Relaxed structures from a DFT study of cod adsorbed on Ir(211)

They can include metastable forms and reference structures, such as a clean host or a free molecule. Learned potentials proposed many of the starting structures, and made any amorphous part.

A slab (C8H12Ir72), relaxed in rev-vdW-DF2 with the first 36 atoms held:
92
Lattice="10.5678 0 0 -2.1136 10.3543 0 0 0 25" pbc="T T F"
Ir 9.511 0.863 6
Ir 7.397 2.589 6
Ir 5.284 4.314 6
Ir 3.17 6.04 6
Ir 1.057 7.766 6
Ir -1.057 9.492 6
Ir 3.523 0 6.788
Ir 1.409 1.726 6.788
Ir -0.705 3.451 6.788
Ir 7.75 5.177 6.788
Ir 5.636 6.903 6.788
Ir 3.523 8.629 6.788
Ir 5.988 0.863 7.575
Ir 3.875 2.589 7.575
Ir 1.761 4.314 7.575
Ir -0.352 6.04 7.575
Ir 8.102 7.766 7.575
Ir 5.988 9.492 7.575
Ir 0 0 8.363
Ir 8.454 1.726 8.363
Ir 6.341 3.451 8.363
Ir 4.227 5.177 8.363
Ir 2.114 6.903 8.363
Ir 0 8.629 8.363
Ir 2.466 0.863 9.151
Ir 0.352 2.589 9.151
Ir 8.806 4.314 9.151
Ir 6.693 6.04 9.151
Ir 4.579 7.766 9.151
Ir 2.466 9.492 9.151
Ir 7.045 0 9.938
Ir 4.932 1.726 9.938
Ir 2.818 3.451 9.938
Ir 0.705 5.177 9.938
Ir -1.409 6.903 9.938
Ir 7.045 8.629 9.938
Ir 9.498 0.846 10.719
Ir 7.385 2.57 10.713
Ir 5.268 4.292 10.716
Ir 3.15 6.018 10.723
Ir 1.039 7.745 10.718
Ir -1.07 9.473 10.714
Ir 5.618 6.879 11.449
Ir 3.504 8.608 11.45
Ir 1.391 1.706 11.459
Ir 9.852 3.431 11.462
Ir 7.735 5.152 11.452
Ir 1.389 10.335 11.455
Ir 5.996 9.5 12.249
Ir 5.99 0.876 12.257
Ir 3.855 2.611 12.284
Ir 1.761 4.322 12.327
Ir -0.325 6.031 12.287
Ir 8.111 7.767 12.251
Ir 8.455 1.725 13.146
Ir 6.337 3.454 13.143
Ir 4.231 5.186 13.107
Ir 2.12 6.911 13.131
Ir 0.008 8.624 13.138
Ir 8.454 10.345 13.148
Ir 2.457 0.83 13.778
Ir 0.347 2.544 13.771
Ir 8.768 4.304 13.763
Ir 6.671 6.028 13.771
Ir 4.575 7.755 13.77
Ir 2.457 9.467 13.772
Ir 4.905 1.616 14.483
Ir 9.061 6.865 14.484
Ir 6.981 8.557 14.5
Ir 4.874 10.275 14.501
Ir 2.824 3.417 14.584
Ir 0.62 5.108 14.592
H 3.531 6.366 15.908
H 4.754 4.192 16.191
H 0.142 2.407 16.392
C 3.675 4.293 16.373
C 0.006 4.528 16.604
H 9.48 4.618 16.583
C 3.025 3.07 16.734
C 0.698 5.778 16.658
H 0.023 6.649 16.676
H 3.716 2.22 16.831
C 3.347 5.708 16.778
C 0.404 3.176 17.148
C 1.995 6.075 17.391
H 4.123 5.999 17.515
H 2.029 7.166 17.543
C 1.824 2.906 17.65
H 1.823 1.857 17.987
H -0.278 2.974 17.997
H 1.913 5.637 18.402
H 2.011 3.507 18.557

A slab (C8H12Ir72), relaxed in rev-vdW-DF2 with the first 36 atoms held:
92
Lattice="10.5678 0 0 -2.1136 10.3543 0 0 0 25" pbc="T T F"
Ir 9.511 0.863 6
Ir 7.397 2.589 6
Ir 5.284 4.314 6
Ir 3.17 6.04 6
Ir 1.057 7.766 6
Ir -1.057 9.492 6
Ir 3.523 0 6.788
Ir 1.409 1.726 6.788
Ir -0.705 3.451 6.788
Ir 7.75 5.177 6.788
Ir 5.636 6.903 6.788
Ir 3.523 8.629 6.788
Ir 5.988 0.863 7.575
Ir 3.875 2.589 7.575
Ir 1.761 4.314 7.575
Ir -0.352 6.04 7.575
Ir 8.102 7.766 7.575
Ir 5.988 9.492 7.575
Ir 0 0 8.363
Ir 8.454 1.726 8.363
Ir 6.341 3.451 8.363
Ir 4.227 5.177 8.363
Ir 2.114 6.903 8.363
Ir 0 8.629 8.363
Ir 2.466 0.863 9.151
Ir 0.352 2.589 9.151
Ir 8.806 4.314 9.151
Ir 6.693 6.04 9.151
Ir 4.579 7.766 9.151
Ir 2.466 9.492 9.151
Ir 7.045 0 9.938
Ir 4.932 1.726 9.938
Ir 2.818 3.451 9.938
Ir 0.705 5.177 9.938
Ir -1.409 6.903 9.938
Ir 7.045 8.629 9.938
Ir 9.495 0.842 10.72
Ir 7.38 2.568 10.716
Ir 5.269 4.289 10.706
Ir 3.153 6.019 10.711
Ir 1.037 7.753 10.709
Ir -1.075 9.472 10.72
Ir 1.392 1.707 11.455
Ir 9.847 3.432 11.452
Ir 7.734 5.154 11.451
Ir 5.617 6.873 11.454
Ir 3.509 8.612 11.451
Ir 1.385 10.335 11.459
Ir 5.989 0.872 12.255
Ir 3.871 2.607 12.271
Ir 1.756 4.346 12.309
Ir -0.338 6.035 12.279
Ir 8.133 7.756 12.299
Ir 6.009 9.497 12.256
Ir 0.003 0.003 13.143
Ir 6.317 3.447 13.146
Ir 4.229 5.171 13.104
Ir 2.115 6.933 13.068
Ir 0.009 8.639 13.14
Ir 8.454 1.727 13.157
Ir 8.746 4.286 13.73
Ir 2.464 0.852 13.791
Ir 0.337 2.557 13.758
Ir 6.663 6.023 13.774
Ir 4.569 7.766 13.767
Ir 2.464 9.481 13.777
Ir 4.888 1.646 14.506
Ir 9.066 6.858 14.548
Ir 6.97 8.556 14.504
Ir 4.877 10.286 14.501
Ir 2.721 3.351 14.569
Ir 0.681 5.144 14.649
H 3.131 6.169 15.376
C 2.328 5.73 15.987
H 9.32 3.922 16.149
C -0.309 4.424 16.436
C 2.788 4.388 16.445
C -0.41 5.867 16.444
H 9.049 6.2 16.379
H 1.941 7.775 16.369
H 3.872 4.368 16.669
H 0.408 2.513 16.907
C 1.851 6.83 16.933
C 0.498 3.522 17.346
C 0.404 6.696 17.415
H -0.05 7.692 17.523
C 1.989 3.801 17.601
H 2.551 6.904 17.786
H 2.455 2.862 17.938
H -0.026 3.472 18.321
H 2.095 4.511 18.445
H 0.352 6.211 18.407

A slab (C8H12Ir72), relaxed in rev-vdW-DF2 with the first 36 atoms held:
92
Lattice="10.5678 0 0 -2.1136 10.3543 0 0 0 25" pbc="T T F"
Ir 9.511 0.863 6
Ir 7.397 2.589 6
Ir 5.284 4.314 6
Ir 3.17 6.04 6
Ir 1.057 7.766 6
Ir -1.057 9.492 6
Ir 3.523 0 6.788
Ir 1.409 1.726 6.788
Ir -0.705 3.451 6.788
Ir 7.75 5.177 6.788
Ir 5.636 6.903 6.788
Ir 3.523 8.629 6.788
Ir 5.988 0.863 7.575
Ir 3.875 2.589 7.575
Ir 1.761 4.314 7.575
Ir -0.352 6.04 7.575
Ir 8.102 7.766 7.575
Ir 5.988 9.492 7.575
Ir 0 0 8.363
Ir 8.454 1.726 8.363
Ir 6.341 3.451 8.363
Ir 4.227 5.177 8.363
Ir 2.114 6.903 8.363
Ir 0 8.629 8.363
Ir 2.466 0.863 9.151
Ir 0.352 2.589 9.151
Ir 8.806 4.314 9.151
Ir 6.693 6.04 9.151
Ir 4.579 7.766 9.151
Ir 2.466 9.492 9.151
Ir 7.045 0 9.938
Ir 4.932 1.726 9.938
Ir 2.818 3.451 9.938
Ir 0.705 5.177 9.938
Ir -1.409 6.903 9.938
Ir 7.045 8.629 9.938
Ir 9.5 0.84 10.712
Ir 7.379 2.57 10.71
Ir 5.262 4.294 10.706
Ir 3.153 6.02 10.716
Ir 1.039 7.747 10.714
Ir -1.072 9.469 10.715
Ir 1.394 1.698 11.453
Ir 9.846 3.429 11.456
Ir 7.728 5.155 11.452
Ir 5.614 6.887 11.458
Ir 3.504 8.614 11.455
Ir 1.398 10.334 11.453
Ir 6.019 0.855 12.315
Ir 3.9 2.574 12.274
Ir 1.775 4.324 12.255
Ir -0.347 6.059 12.255
Ir 8.09 7.792 12.283
Ir 5.981 9.508 12.286
Ir 0.007 0.01 13.136
Ir 8.476 1.73 13.066
Ir 6.351 3.457 13.105
Ir 4.232 5.165 13.135
Ir -0.003 8.633 13.145
Ir 2.114 6.909 13.157
Ir 4.562 7.723 13.731
Ir 2.449 0.846 13.771
Ir 0.354 2.587 13.775
Ir 8.813 4.314 13.771
Ir 6.69 6.005 13.768
Ir 2.417 9.464 13.766
Ir 2.754 3.38 14.498
Ir 0.655 5.108 14.498
Ir 9.11 6.822 14.497
Ir 7.044 8.53 14.549
Ir 4.827 1.729 14.562
Ir 4.898 10.287 14.761
H 7.852 2.527 15.503
C 7.649 1.605 16.06
H 5.64 2.356 16.092
H 4.273 7.908 16.114
C 6.25 1.35 16.3
H 6.555 8.182 16.297
H 9.715 1.375 16.377
C 4.542 8.932 16.43
C 5.963 9.209 16.412
C 8.791 1.214 16.959
H 2.54 9.246 17.01
C 3.537 9.502 17.403
C 6.631 10.113 17.437
C 5.75 0.669 17.569
H 7.656 9.754 17.615
H 4.76 1.073 17.828
H 8.84 1.912 17.817
H 6.424 0.935 18.399
H 3.631 8.99 18.38
H 6.094 10.021 18.396

A slab (C8H12Ir72), relaxed in rev-vdW-DF2 with the first 36 atoms held:
92
Lattice="10.5678 0 0 -2.1136 10.3543 0 0 0 25" pbc="T T F"
Ir 9.511 0.863 6
Ir 7.397 2.589 6
Ir 5.284 4.314 6
Ir 3.17 6.04 6
Ir 1.057 7.766 6
Ir -1.057 9.492 6
Ir 3.523 0 6.788
Ir 1.409 1.726 6.788
Ir -0.705 3.451 6.788
Ir 7.75 5.177 6.788
Ir 5.636 6.903 6.788
Ir 3.523 8.629 6.788
Ir 5.988 0.863 7.575
Ir 3.875 2.589 7.575
Ir 1.761 4.314 7.575
Ir -0.352 6.04 7.575
Ir 8.102 7.766 7.575
Ir 5.988 9.492 7.575
Ir 0 0 8.363
Ir 8.454 1.726 8.363
Ir 6.341 3.451 8.363
Ir 4.227 5.177 8.363
Ir 2.114 6.903 8.363
Ir 0 8.629 8.363
Ir 2.466 0.863 9.151
Ir 0.352 2.589 9.151
Ir 8.806 4.314 9.151
Ir 6.693 6.04 9.151
Ir 4.579 7.766 9.151
Ir 2.466 9.492 9.151
Ir 7.045 0 9.938
Ir 4.932 1.726 9.938
Ir 2.818 3.451 9.938
Ir 0.705 5.177 9.938
Ir -1.409 6.903 9.938
Ir 7.045 8.629 9.938
Ir 9.499 0.841 10.713
Ir 7.386 2.569 10.715
Ir 5.267 4.296 10.72
Ir 3.155 6.021 10.713
Ir 1.043 7.744 10.716
Ir -1.072 9.472 10.719
Ir 3.507 8.611 11.447
Ir 1.406 1.691 11.486
Ir 9.851 3.43 11.455
Ir 7.737 5.156 11.454
Ir 5.614 6.879 11.457
Ir 1.389 10.333 11.47
Ir 5.982 0.88 12.278
Ir 3.897 2.594 12.288
Ir 1.775 4.315 12.251
Ir -0.341 6.046 12.257
Ir 8.106 7.78 12.257
Ir 5.97 9.515 12.284
Ir 10.561 0.003 13.132
Ir 8.464 1.744 13.132
Ir 6.337 3.46 13.093
Ir 4.227 5.177 13.142
Ir 2.118 6.885 13.148
Ir 0.006 8.619 13.14
Ir 2.445 0.854 13.79
Ir 0.33 2.6 13.774
Ir 8.802 4.313 13.78
Ir 6.697 6.03 13.78
Ir 4.567 7.74 13.774
Ir 2.475 9.416 13.756
Ir 0.652 5.124 14.502
Ir 9.1 6.836 14.503
Ir 6.986 8.546 14.501
Ir 4.943 10.269 14.541
Ir 4.878 1.658 14.632
Ir 2.755 3.425 14.572
H 2.371 0.613 15.688
H 6.848 3.091 15.816
C 3.33 1.163 16.08
C 5.961 2.601 16.236
H 7.204 0.843 16.296
C 6.106 1.169 16.398
C 2.86 2.522 16.501
H 5.135 4.505 16.521
H 1.753 9.498 16.529
H 1.812 2.509 16.852
C 3.9 0.117 17.05
C 5.172 3.562 17.096
C 5.348 0.399 17.468
C 3.745 3.207 17.539
H 3.748 9.801 17.669
H 3.237 0.032 17.931
H 3.253 4.137 17.863
H 5.779 3.784 17.997
H 5.384 0.981 18.405
H 3.774 2.556 18.434
